Relaxed crystal structures

SrTh2(CN2)2N2 (R-3m), relaxed in r2SCAN:
{"group": "R-3m", "cell": {"a": 3.972, "c": 40.299}, "sites": [["Sr", "3b", 0, 0, 0.5], ["Th", "6c", 0, 0, 0.2968], ["N", "6c", 0, 0, 0.3554], ["N", "6c", 0, 0, 0.0739], ["C", "6c", 0, 0, 0.1044], ["N", "6c", 0, 0, 0.1348]]}

BaTh2(CN2)2N2 (R-3m), relaxed in r2SCAN:
{"group": "R-3m", "cell": {"a": 4.028, "c": 41.105}, "sites": [["Ba", "3b", 0, 0, 0.5], ["Th", "6c", 0, 0, 0.298], ["N", "6c", 0, 0, 0.3547], ["N", "6c", 0, 0, 0.0712], ["C", "6c", 0, 0, 0.1011], ["N", "6c", 0, 0, 0.131]]}

CaHf2(CN2)2N2 (R-3m), relaxed in r2SCAN:
{"group": "R-3m", "cell": {"a": 3.547, "c": 38.99}, "sites": [["Ca", "3b", 0, 0, 0.5], ["Hf", "6c", 0, 0, 0.2999], ["N", "6c", 0, 0, 0.3551], ["N", "6c", 0, 0, 0.0709], ["C", "6c", 0, 0, 0.1023], ["N", "6c", 0, 0, 0.1337]]}

Na2Th8(CN2)5N8 (R-3m), relaxed in r2SCAN:
{"group": "R-3m", "cell": {"a": 3.979, "c": 116.688}, "sites": [["Na", "6c", 0, 0, 0.1752], ["Th", "6c", 0, 0, 0.31], ["Th", "6c", 0, 0, 0.238], ["Th", "6c", 0, 0, 0.3819], ["Th", "6c", 0, 0, 0.4538], ["N", "6c", 0, 0, 0.3617], ["N", "6c", 0, 0, 0.4336], ["N", "6c", 0, 0, 0.2898], ["N", "6c", 0, 0, 0.2178], ["C", "3a", 0, 0, 0], ["N", "6c", 0, 0, 0.0105], ["N", "6c", 0, 0, 0.0614], ["C", "6c", 0, 0, 0.0719], ["N", "6c", 0, 0, 0.0825], ["N", "6c", 0, 0, 0.1334], ["C", "6c", 0, 0, 0.144], ["N", "6c", 0, 0, 0.1545]]}

Na2Hf8(CN2)5N8 (R-3m), relaxed in r2SCAN:
{"group": "R-3m", "cell": {"a": 3.55, "c": 112.642}, "sites": [["Na", "6c", 0, 0, 0.1748], ["Hf", "6c", 0, 0, 0.3095], ["Hf", "6c", 0, 0, 0.2387], ["Hf", "6c", 0, 0, 0.3803], ["Hf", "6c", 0, 0, 0.4511], ["N", "6c", 0, 0, 0.3612], ["N", "6c", 0, 0, 0.432], ["N", "6c", 0, 0, 0.2904], ["N", "6c", 0, 0, 0.2197], ["C", "3a", 0, 0, 0], ["N", "6c", 0, 0, 0.0109], ["N", "6c", 0, 0, 0.0599], ["C", "6c", 0, 0, 0.0708], ["N", "6c", 0, 0, 0.0817], ["N", "6c", 0, 0, 0.1307], ["C", "6c", 0, 0, 0.1416], ["N", "6c", 0, 0, 0.1524]]}

Na2Th8(CN2)5N8 (I4/mmm), relaxed in r2SCAN:
{"group": "I4/mmm", "cell": {"a": 3.909, "c": 70.79}, "sites": [["Na", "4d", 0, 0.5, 0.25], ["Th", "4e", 0, 0, 0.4634], ["Th", "4e", 0, 0, 0.0711], ["Th", "4e", 0, 0, 0.1443], ["Th", "4e", 0, 0, 0.3212], ["N", "8g", 0, 0.5, 0.0538], ["N", "8g", 0, 0.5, 0.1615], ["C", "2a", 0, 0, 0], ["N", "4e", 0, 0, 0.0175], ["N", "4e", 0, 0, 0.4098], ["C", "4e", 0, 0, 0.3923], ["N", "4e", 0, 0, 0.3748], ["N", "4e", 0, 0, 0.1977], ["C", "4e", 0, 0, 0.2151], ["N", "4e", 0, 0, 0.2325]]}
